Relaxed surfaces of Mn5Ga12 (Amm2)

Miller indices refer to the conventional cell with roughly a = 6.8 Å, b = 9.0 Å, c = 9.0 Å. A slab's termination, or an adsorbate's site, needn't be the most stable one. Unless it was free, the lattice is the bulk crystal's, which may come from another functional.

A (111) slab (36 Ga and 15 Mn atoms, net moment 12.3 μB), relaxed in r2SCAN with the first 17 atoms held:
51
Lattice="6.3182 0 0 0.1453 9.3677 0 0 0 27.1702" pbc="T T F"
Mn 2.288 5.328 11.805
Mn 0.904 0.596 11.858
Ga 2.29 2.711 11.955
Ga 1.117 7.44 12.262
Ga 6.299 4.829 12.351
Ga 3.265 9.324 12.558
Ga 5.224 1.847 12.847
Ga 4.247 6.603 12.919
Mn 4.166 4.033 13.223
Mn 5.487 8.724 13.215
Mn 0.938 3.172 14.166
Ga 0.972 0.422 14.408
Ga 2.29 5.415 14.424
Ga 3.373 2.489 14.914
Ga 6.326 7.212 14.871
Ga 4.247 9.211 15.301
Ga 5.224 4.606 15.366
Mn 2.111 0.315 7.183
Ga 2.757 7.103 7.206
Ga 1.3 2.785 7.319
Mn 1.003 5.327 7.302
Ga 3.414 4.47 7.389
Ga 5.955 0.838 7.609
Ga 3.776 1.963 8.309
Ga 5.172 6.226 8.345
Mn 5.532 3.712 8.476
Mn 4.321 8.568 8.516
Mn 0.768 7.978 8.882
Ga 1.079 4.675 9.809
Ga 2.387 0.388 9.905
Ga 3.029 6.772 9.971
Ga 6.333 2.092 10.136
Ga 4.228 4.211 10.562
Ga 5.322 8.81 10.747
Mn 2.156 1.039 16.428
Mn 0.931 5.703 16.522
Ga 0.915 3.181 16.825
Ga 2.166 7.906 16.817
Ga 6.141 0.613 16.889
Ga 5.317 7.155 17.267
Ga 3.149 5.3 17.449
Ga 3.683 2.649 17.617
Mn 4.171 9.309 18.022
Mn 5.41 4.48 18.209
Ga 1.964 1.29 19.146
Ga 5.584 1.981 19.19
Ga 0.825 6.242 19.222
Mn 0.165 8.808 19.308
Ga 1.382 3.777 19.485
Ga 4.591 6.667 19.697
Ga 2.602 8.101 19.709

A (111) slab (36 Ga and 15 Mn atoms, net moment 13.5 μB), relaxed in r2SCAN with the first 17 atoms held:
51
Lattice="6.3182 0 0 0.1453 9.3677 0 0 0 27.3311" pbc="T T F"
Mn 0.938 3.172 11.805
Ga 0.972 0.422 12.047
Ga 2.29 5.415 12.063
Ga 6.326 7.212 12.51
Ga 3.373 2.489 12.553
Ga 4.247 9.211 12.939
Ga 5.224 4.606 13.004
Mn 2.143 1.069 14.108
Mn 0.904 5.704 14.161
Ga 2.29 7.82 14.259
Ga 0.972 3.181 14.566
Ga 6.153 0.57 14.655
Ga 3.119 5.065 14.861
Ga 5.224 6.956 15.15
Ga 4.102 2.344 15.222
Mn 5.341 4.465 15.519
Mn 4.166 9.141 15.527
Ga 1.622 7.993 7.499
Ga 3.596 6.524 7.56
Ga 4.783 1.493 7.862
Ga 4.129 3.997 7.99
Mn 6.078 5.844 8.064
Ga 5.442 8.403 8.075
Ga 0.281 3.303 8.703
Mn 0.774 0.701 9.322
Mn 2.116 5.174 9.329
Ga 2.598 2.519 9.528
Ga 3.275 9.324 9.851
Ga 1.223 7.511 10.034
Ga 3.98 6.671 10.429
Ga 6.263 5.248 10.594
Ga 5.203 1.796 10.733
Mn 4.126 4.078 10.823
Mn 5.424 8.657 10.77
Ga 2.165 1.28 16.687
Ga 0.924 5.552 16.744
Mn 1.327 8.208 16.693
Ga 6.153 3.135 17.329
Ga 5.328 0.537 17.442
Ga 3.989 5.002 17.463
Ga 3.817 7.833 17.652
Mn 0.857 1.424 18.729
Mn 2.179 6.152 18.765
Ga 1.85 3.669 19.153
Ga 1.54 8.505 19.418
Ga 6.117 6.539 19.597
Ga 3.102 1.253 19.658
Ga 5.39 2.566 19.982
Mn 5.443 9.302 19.999
Mn 4.159 4.789 20.098
Ga 3.797 7.393 20.339

A (100) slab (72 Ga and 30 Mn atoms, net moment 22.5 μB), relaxed in r2SCAN with the first 39 atoms held:
102
Lattice="9.0375 0 0 -4.5188 13.248 0 0 0 28.2904" pbc="T T F"
Mn 1.312 0 12.365
Mn 4.512 1.343 12.365
Ga 6.863 1.989 12.365
Ga 2.344 2.427 12.365
Mn -0.007 3.073 12.365
Mn 5.83 4.416 12.365
Mn -0.007 5.759 12.365
Ga 2.344 6.405 12.365
Ga -2.175 6.843 12.365
Mn 4.512 7.489 12.365
Mn 1.312 8.832 12.365
Mn 4.512 10.175 12.365
Ga -2.175 10.821 12.365
Ga 2.344 11.259 12.365
Mn -0.007 11.905 12.365
Ga 5.938 0 14.058
Ga 1.42 4.416 14.058
Ga 5.938 8.832 14.058
Ga 3.202 0 14.196
Ga -0.085 1.478 14.233
Ga 4.433 2.938 14.233
Ga -1.316 4.416 14.196
Ga 4.433 5.894 14.233
Ga -0.085 7.354 14.233
Ga 3.202 8.832 14.196
Ga -0.085 10.31 14.233
Ga 4.433 11.77 14.233
Mn 1.265 0 15.824
Mn 7.672 0 15.824
Ga 2.186 2.226 15.824
Ga 6.705 2.19 15.824
Mn 3.153 4.416 15.824
Mn 5.783 4.416 15.824
Ga 2.186 6.606 15.824
Ga 6.705 6.642 15.824
Mn -1.366 8.832 15.824
Mn 1.265 8.832 15.824
Ga -2.333 11.022 15.824
Ga 2.186 11.058 15.824
Ga 3.128 0 7.744
Ga 4.46 2.541 7.696
Ga -0.059 10.707 7.696
Ga 5.594 0 7.755
Ga 6.92 2.268 8.737
Ga 2.402 10.98 8.737
Mn 7.774 0 8.824
Ga 1.942 2.256 8.785
Mn 3.129 4.397 8.782
Mn -1.39 8.85 8.782
Ga -2.577 10.992 8.785
Mn 5.739 4.39 8.994
Mn 1.22 8.858 8.994
Ga 2.121 6.599 9.146
Ga 6.64 6.649 9.146
Mn 1.258 0 9.287
Ga -0.138 1.577 10.459
Ga 4.398 2.894 10.532
Ga -1.3 4.381 10.484
Ga 4.388 5.897 10.464
Ga -0.131 7.351 10.464
Ga 3.219 8.867 10.484
Ga -0.121 10.354 10.532
Ga 4.38 11.671 10.459
Ga 3.314 0 10.554
Ga 5.961 0 10.649
Ga 1.362 4.354 10.583
Ga 5.881 8.894 10.583
Ga 5.632 0 17.183
Ga 0.056 1.475 17.416
Ga 4.459 5.974 17.423
Ga -0.06 7.274 17.423
Ga 4.575 11.773 17.416
Ga 1.376 4.26 17.549
Ga 7.509 4.318 17.548
Ga 2.99 8.93 17.548
Ga 5.895 8.987 17.549
Ga 2.878 0 17.615
Ga 4.434 3.12 17.584
Ga -0.085 10.128 17.584
Mn 7.519 0 18.965
Mn 4.56 1.22 19.114
Mn 0.041 12.028 19.114
Mn -0.069 5.513 19.237
Ga 2.211 6.576 19.189
Ga 6.73 6.671 19.189
Mn 4.45 7.735 19.237
Mn -0.159 2.931 19.4
Mn 4.36 10.317 19.4
Ga 2.206 1.73 19.842
Ga -2.312 11.518 19.842
Ga 6.587 1.927 20.345
Ga 2.069 11.321 20.345
Ga 1.869 4.283 20.371
Ga 6.948 4.388 20.374
Ga 2.43 8.86 20.374
Ga -2.65 8.965 20.371
Ga 4.501 5.672 20.455
Ga -0.018 7.576 20.455
Mn 4.316 3.219 20.646
Mn -0.202 10.029 20.646
Ga -0.02 1.192 21.141
Ga 4.499 12.056 21.141
